Relaxed crystal structures

Ti3Ni2Sn3 (P3m1), relaxed in r2SCAN+rVV10:
{"group": "P3m1", "cell": {"a": 4.12, "c": 9.979}, "sites": [["Sn", "1a", 0, 0, 0], ["Sn", "1c", "2/3", "1/3", 0.3398], ["Sn", "1b", "1/3", "2/3", 0.6884], ["Ti", "1a", 0, 0, 0.5108], ["Ti", "1c", "2/3", "1/3", 0.8512], ["Ti", "1b", "1/3", "2/3", 0.1651], ["Ni", "1a", 0, 0, 0.2559], ["Ni", "1c", "2/3", "1/3", 0.595]]}

Ti3Fe5ZnSn3 (P3m1), relaxed in r2SCAN+rVV10:
{"group": "P3m1", "cell": {"a": 4.352, "c": 10.63}, "sites": [["Sn", "1a", 0, 0, 0], ["Sn", "1c", "2/3", "1/3", 0.3265], ["Sn", "1b", "1/3", "2/3", 0.6518], ["Ti", "1a", 0, 0, 0.4918], ["Ti", "1c", "2/3", "1/3", 0.8177], ["Ti", "1b", "1/3", "2/3", 0.1671], ["Fe", "1a", 0, 0, 0.2459], ["Fe", "1c", "2/3", "1/3", 0.5758], ["Zn", "1b", "1/3", "2/3", 0.9092], ["Fe", "1a", 0, 0, 0.7466], ["Fe", "1c", "2/3", "1/3", 0.075], ["Fe", "1b", "1/3", "2/3", 0.4056]]}

Fe2TiSn (Fm-3m), relaxed in r2SCAN+rVV10:
{"group": "Fm-3m", "cell": {"a": 6.019}, "sites": [["Fe", "8c", 0.25, 0.25, 0.25], ["Ti", "4a", 0, 0, 0], ["Sn", "4b", 0.5, 0.5, 0.5]]}

Li3Ti8Co8NiSn3Sb5 (R3m), relaxed in r2SCAN+rVV10:
{"group": "R3m", "cell": {"a": 8.419, "c": 20.503}, "sites": [["Ni", "3a", 0, 0, 0.0062], ["Li", "9b", 0.5, 0.5, 0.0001], ["Ti", "3a", 0, 0, 0.1269], ["Ti", "9b", 0.5012, 0.4988, 0.1278], ["Ti", "3a", 0, 0, 0.6207], ["Ti", "9b", 0.4971, 0.5029, 0.6216], ["Co", "3a", 0, 0, 0.2518], ["Co", "9b", 0.4992, 0.5008, 0.2493], ["Co", "3a", 0, 0, 0.75], ["Co", "9b", 0.5026, 0.4974, 0.7485], ["Sb", "3a", 0, 0, 0.3784], ["Sn", "9b", 0.4997, 0.5003, 0.3785], ["Sb", "3a", 0, 0, 0.8732], ["Sb", "9b", 0.4995, 0.5005, 0.8715]]}

Li3Ti8Co3Ni6Sn8 (R3m), relaxed in r2SCAN+rVV10:
{"group": "R3m", "cell": {"a": 8.468, "c": 20.611}, "sites": [["Ni", "3a", 0, 0, 0.003], ["Li", "9b", 0.4997, 0.5003, 0.0004], ["Ti", "3a", 0, 0, 0.1279], ["Ti", "9b", 0.5, 0.5, 0.1312], ["Ti", "3a", 0, 0, 0.618], ["Ti", "9b", 0.4953, 0.5047, 0.6199], ["Ni", "3a", 0, 0, 0.2517], ["Co", "9b", 0.5002, 0.4998, 0.2506], ["Ni", "3a", 0, 0, 0.749], ["Ni", "9b", 0.5005, 0.4995, 0.7494], ["Sn", "3a", 0, 0, 0.3792], ["Sn", "9b", 0.4998, 0.5002, 0.3791], ["Sn", "3a", 0, 0, 0.8728], ["Sn", "9b", 0.4991, 0.5009, 0.8729]]}

TiMo2Sb3Te4 (Fmm2), relaxed in r2SCAN+rVV10:
{"group": "Fmm2", "cell": {"a": 13.635, "b": 9.743, "c": 13.655}, "sites": [["Ti", "8d", 0.1686, 0, 0.171], ["Mo", "8d", 0.1716, 0, 0.8266], ["Mo", "8c", 0, 0.3459, 0.0011], ["Te", "8c", 0, 0.1683, 0.163], ["Sb", "8c", 0, 0.1601, 0.8399], ["Sb", "16e", 0.1641, 0.1621, -0.0026], ["Te", "8d", 0.3724, 0, 0.1235], ["Te", "8d", 0.3767, 0, 0.8754], ["Te", "8b", 0.25, 0.25, 0.2473]]}

TiNb2SbTe6 (Fmm2), relaxed in r2SCAN+rVV10:
{"group": "Fmm2", "cell": {"a": 13.934, "b": 9.881, "c": 13.906}, "sites": [["Ti", "8d", 0.1687, 0, 0.17], ["Nb", "8d", 0.1739, 0, 0.83], ["Nb", "8c", 0, 0.3425, 0.0027], ["Te", "8c", 0, 0.1674, 0.1691], ["Sb", "8c", 0, 0.1603, 0.837], ["Te", "16e", 0.1637, 0.1645, -0.0005], ["Te", "8d", 0.3731, 0, 0.126], ["Te", "8d", 0.3775, 0, 0.875], ["Te", "8b", 0.25, 0.25, 0.2481]]}

TiNbMoSb2Te5 (Cm), relaxed in r2SCAN+rVV10:
{"group": "Cm", "cell": {"a": 9.775, "b": 13.81, "c": 8.46, "beta": 125.27}, "sites": [["Ti", "4b", 0.1695, 0.1719, 0.339], ["Mo", "4b", 0.8268, 0.1707, 0.6531], ["Nb", "2a", 0.3395, 0, -0.0054], ["Nb", "2a", 0.6557, 0, -0.0047], ["Sb", "2a", 0.328, 0, 0.3269], ["Sb", "2a", -0.0055, 0, 0.6591], ["Sb", "4b", 0.832, 0.1669, -0.0068], ["Te", "2a", 0.6756, 0, 0.6689], ["Te", "2a", -0.0016, 0, 0.318], ["Te", "4b", 0.1557, 0.1624, -0.0089], ["Te", "4b", 0.6231, 0.1276, 0.2463], ["Te", "4b", 0.3717, 0.1245, 0.7428], ["Te", "4b", 0.4959, 0.2498, 0.4914]]}

ScTi2Co2Sb3 (Pmn21), relaxed in r2SCAN+rVV10:
{"group": "Pmn2_1", "cell": {"a": 4.118, "b": 12.485, "c": 5.849}, "sites": [["Ti", "2a", 0, 0.0836, -0.0031], ["Ti", "2a", 0, 0.751, 0], ["Sc", "2a", 0, 0.4217, 0.017], ["Sb", "2a", 0, 0.0811, 0.4975], ["Sb", "2a", 0, 0.7502, 0.5037], ["Sb", "2a", 0, 0.4115, 0.511], ["Co", "2a", 0, 0.9162, 0.7511], ["Co", "2a", 0, 0.2413, 0.7503]]}

TiSb2S5 (C2/m), relaxed in r2SCAN+D4:
{"group": "C2/m", "cell": {"a": 13.09, "b": 3.719, "c": 9.184, "beta": 118.56}, "sites": [["Ti", "2a", 0, 0, 0], ["Sb", "4i", 0.5877, 0, 0.3768], ["S", "4i", 0.4175, 0, 0.0965], ["S", "4i", 0.1753, 0, 0.2606], ["S", "2c", 0, 0, 0.5]]}

TiTa2SbTe6 (Fmm2), relaxed in r2SCAN+rVV10:
{"group": "Fmm2", "cell": {"a": 13.924, "b": 9.852, "c": 13.898}, "sites": [["Ti", "8d", 0.1689, 0, 0.17], ["Ta", "8d", 0.1734, 0, 0.83], ["Ta", "8c", 0, 0.3424, 0.0024], ["Te", "8c", 0, 0.1678, 0.1689], ["Sb", "8c", 0, 0.1609, 0.8368], ["Te", "16e", 0.1638, 0.1648, -0.0006], ["Te", "8d", 0.3733, 0, 0.126], ["Te", "8d", 0.3772, 0, 0.8753], ["Te", "8b", 0.25, 0.25, 0.2487]]}

Ti3Nb3SbTe13 (R3m), relaxed in r2SCAN+rVV10:
{"group": "R3m", "cell": {"a": 13.944, "c": 8.526}, "sites": [["Ti", "9b", 0.1131, 0.8869, 0.2253], ["Nb", "9b", 0.8851, 0.1149, 0.7719], ["Sb", "3a", 0, 0, 0.6689], ["Te", "3a", 0, 0, 0.3316], ["Te", "9b", 0.8896, 0.1104, 0.1089], ["Te", "9b", 0.1087, 0.8913, 0.8865], ["Te", "18c", -0.0024, 0.2485, 0.496]]}

TiNb2SbTe6 (Fmm2), relaxed in r2SCAN:
{"group": "Fmm2", "cell": {"a": 13.994, "b": 9.922, "c": 13.967}, "sites": [["Ti", "8d", 0.1687, 0, 0.17], ["Nb", "8d", 0.1738, 0, 0.83], ["Nb", "8c", 0, 0.3425, 0.0027], ["Te", "8c", 0, 0.1676, 0.169], ["Sb", "8c", 0, 0.1603, 0.8371], ["Te", "16e", 0.1636, 0.1645, -0.0007], ["Te", "8d", 0.3732, 0, 0.126], ["Te", "8d", 0.3775, 0, 0.8752], ["Te", "8b", 0.25, 0.25, 0.2482]]}
